Relaxed structures: P63/mmc PtSb(10-10) on Fm-3m KH(100)

4 cells of PtSb(10-10) on 6 of KH(100), with [0001] along [001]; the film is strained by +1.9% and +1.4% in the plane and −1.7% along its normal. The learned potential PET-MAD placed the film on the substrate, for up to three pairs of terminations. DFT then relaxed up to 6 Å on each side of the interface, with the rest of the substrate held and the rest of the film rigid, and the same atoms of each slab alone.

The interface (42 H, 42 K, 32 Pt and 32 Sb atoms), relaxed in r2SCAN+rVV10:
148
Lattice="3.9764 3.9764 0 -11.9292 11.9292 0 0 0 46.08" pbc="T T F"
K 0 0 6.695
H 1.983 1.987 6.742
K -3.977 3.976 6.695
K 0 3.976 6.695
H -1.993 5.963 6.742
H 1.983 5.963 6.742
K -7.953 7.953 6.695
K -3.977 7.953 6.695
H -5.97 9.94 6.742
H -1.993 9.94 6.742
K -7.953 11.929 6.695
H -5.97 13.916 6.742
H -0.002 0.004 9.506
K -1.979 1.996 9.509
K 1.997 1.996 9.509
H -3.978 3.98 9.506
H -0.002 3.98 9.506
K -5.955 5.973 9.509
K -1.979 5.973 9.509
H -7.954 7.957 9.506
H -3.978 7.957 9.506
K -9.932 9.949 9.509
K -5.955 9.949 9.509
H -7.954 11.933 9.506
K 0 0 12.316
H -1.988 1.988 12.316
H 1.988 1.988 12.316
K -3.976 3.976 12.316
K 0 3.976 12.316
H -5.965 5.965 12.316
H -1.988 5.965 12.316
K -7.953 7.953 12.316
K -3.976 7.953 12.316
H -9.941 9.941 12.316
H -5.965 9.941 12.316
K -7.953 11.929 12.316
H 0 0 15.128
K -1.988 1.988 15.128
K 1.988 1.988 15.128
H -3.976 3.976 15.128
H 0 3.976 15.128
K -5.965 5.965 15.128
K -1.988 5.965 15.128
H -7.953 7.953 15.128
H -3.976 7.953 15.128
K -9.941 9.941 15.128
K -5.965 9.941 15.128
H -7.953 11.929 15.128
K 0 0 17.939
H -1.988 1.988 17.939
H 1.988 1.988 17.939
K -3.976 3.976 17.939
K 0 3.976 17.939
H -5.965 5.965 17.939
H -1.988 5.965 17.939
K -7.953 7.953 17.939
K -3.976 7.953 17.939
H -9.941 9.941 17.939
H -5.965 9.941 17.939
K -7.953 11.929 17.939
H 0.002 0.029 20.741
K 1.995 2.012 20.667
H -3.943 3.973 20.742
K -1.957 5.964 20.675
H -3.898 7.915 20.685
H -7.932 7.968 20.674
K -5.955 9.965 20.73
H -7.989 12.007 20.697
K -5.951 5.992 20.763
K -9.908 9.949 20.775
K -1.963 2.008 20.883
H 0.029 3.996 20.896
K -4.074 8.13 23.343
H -5.942 9.992 23.436
K -7.812 11.87 23.38
H -5.803 5.894 23.452
H -10.012 10.103 23.458
H -1.912 2.019 23.572
K 0.092 3.987 23.747
K -7.911 8.005 24.339
K -4.011 4.153 24.574
K -11.747 11.891 24.571
H 1.874 2.245 24.779
H -1.622 5.739 24.806
Sb 1.703 2.457 26.64
Sb -1.372 5.534 26.647
Sb -4.303 8.488 26.697
Sb -7.258 11.441 26.692
Pt -0.824 2.996 27.654
Pt 1.173 4.992 27.655
Pt -9.761 11.932 27.749
Pt -7.757 13.938 27.748
Pt -3.821 5.99 27.76
Pt -1.813 7.996 27.758
Pt -6.78 8.971 27.81
Pt -4.789 10.962 27.808
Sb -0.353 0.55 28.794
Sb -3.269 3.467 28.795
Sb -6.271 6.474 28.776
Sb -9.28 9.484 28.773
Sb 0.178 4 30.014
Sb -2.8 6.98 30.1
Sb -5.785 9.968 30.136
Sb -8.772 12.951 30.091
Pt 0.671 1.516 31.184
Pt 2.662 3.51 31.187
Pt -2.306 4.493 31.186
Pt -0.312 6.484 31.189
Pt -5.293 7.475 31.213
Pt -3.29 9.474 31.212
Pt -8.278 10.459 31.211
Pt -6.279 12.463 31.21
Sb -1.809 2.014 32.336
Sb -4.792 4.996 32.336
Sb -7.774 7.978 32.336
Sb -10.756 10.961 32.336
Sb 1.669 2.511 33.558
Sb -1.313 5.493 33.558
Sb -4.295 8.475 33.558
Sb -7.277 11.458 33.558
Pt -0.812 3.01 34.705
Pt 1.166 4.992 34.703
Pt -3.794 5.992 34.705
Pt -1.817 7.974 34.703
Pt -6.776 8.975 34.705
Pt -4.799 10.957 34.703
Pt -9.759 11.957 34.705
Pt -7.781 13.939 34.703
Sb -0.321 0.519 35.819
Sb -3.303 3.501 35.819
Sb -6.285 6.484 35.819
Sb -9.268 9.466 35.819
Sb 0.176 3.998 37.14
Sb -2.806 6.981 37.14
Sb -5.788 9.963 37.14
Sb -8.77 12.945 37.14
Pt 0.663 1.5 38.122
Pt 2.667 3.51 38.121
Pt -2.319 4.483 38.122
Pt -0.315 6.493 38.121
Pt -5.302 7.465 38.122
Pt -3.297 9.475 38.121
Pt -8.284 10.447 38.122
Pt -6.279 12.457 38.121
Sb -1.812 2.009 39.299
Sb -4.795 4.991 39.299
Sb -7.777 7.973 39.299
Sb -10.759 10.956 39.299

The strained slab of P63/mmc PtSb(10-10) alone (32 Pt and 32 Sb atoms), relaxed in r2SCAN+rVV10:
64
Lattice="3.9764 3.9764 0 -11.9292 11.9292 0 0 0 25.92" pbc="T T F"
Sb 1.695 2.526 6.656
Sb -1.287 5.508 6.657
Sb -4.269 8.491 6.656
Sb -7.251 11.473 6.656
Pt -0.783 3.031 7.808
Pt 1.192 5.003 7.807
Pt -3.765 6.014 7.808
Pt -1.79 7.985 7.807
Pt -6.748 8.996 7.808
Pt -4.773 10.967 7.807
Pt -9.73 11.978 7.808
Pt -7.756 13.95 7.807
Sb -0.292 0.538 8.77
Sb -3.274 3.521 8.77
Sb -6.257 6.503 8.77
Sb -9.24 9.485 8.77
Sb 0.205 4.019 10.123
Sb -2.777 7.001 10.123
Sb -5.759 9.983 10.123
Sb -8.742 12.965 10.123
Pt 0.695 1.527 11.216
Pt 2.699 3.529 11.216
Pt -2.288 4.51 11.216
Pt -0.283 6.511 11.216
Pt -5.27 7.492 11.216
Pt -3.266 9.493 11.216
Pt -8.252 10.474 11.216
Pt -6.248 12.476 11.216
Sb -1.782 2.032 12.35
Sb -4.764 5.014 12.35
Sb -7.747 7.996 12.35
Sb -10.729 10.979 12.35
Sb 1.697 2.529 13.573
Sb -1.285 5.511 13.573
Sb -4.268 8.493 13.573
Sb -7.25 11.476 13.573
Pt -0.784 3.028 14.72
Pt 1.193 5.01 14.718
Pt -3.767 6.01 14.72
Pt -1.789 7.992 14.718
Pt -6.749 8.993 14.72
Pt -4.771 10.975 14.718
Pt -9.731 11.975 14.72
Pt -7.754 13.957 14.718
Sb -0.293 0.537 15.834
Sb -3.276 3.519 15.834
Sb -6.258 6.502 15.834
Sb -9.24 9.484 15.834
Sb 0.204 4.016 17.155
Sb -2.778 6.998 17.155
Sb -5.761 9.981 17.155
Sb -8.743 12.963 17.155
Pt 0.69 1.518 18.137
Pt 2.695 3.528 18.136
Pt -2.292 4.5 18.137
Pt -0.287 6.511 18.136
Pt -5.274 7.483 18.137
Pt -3.27 9.493 18.136
Pt -8.257 10.465 18.137
Pt -6.252 12.475 18.136
Sb -1.785 2.027 19.313
Sb -4.767 5.009 19.313
Sb -7.749 7.991 19.313
Sb -10.732 10.974 19.313
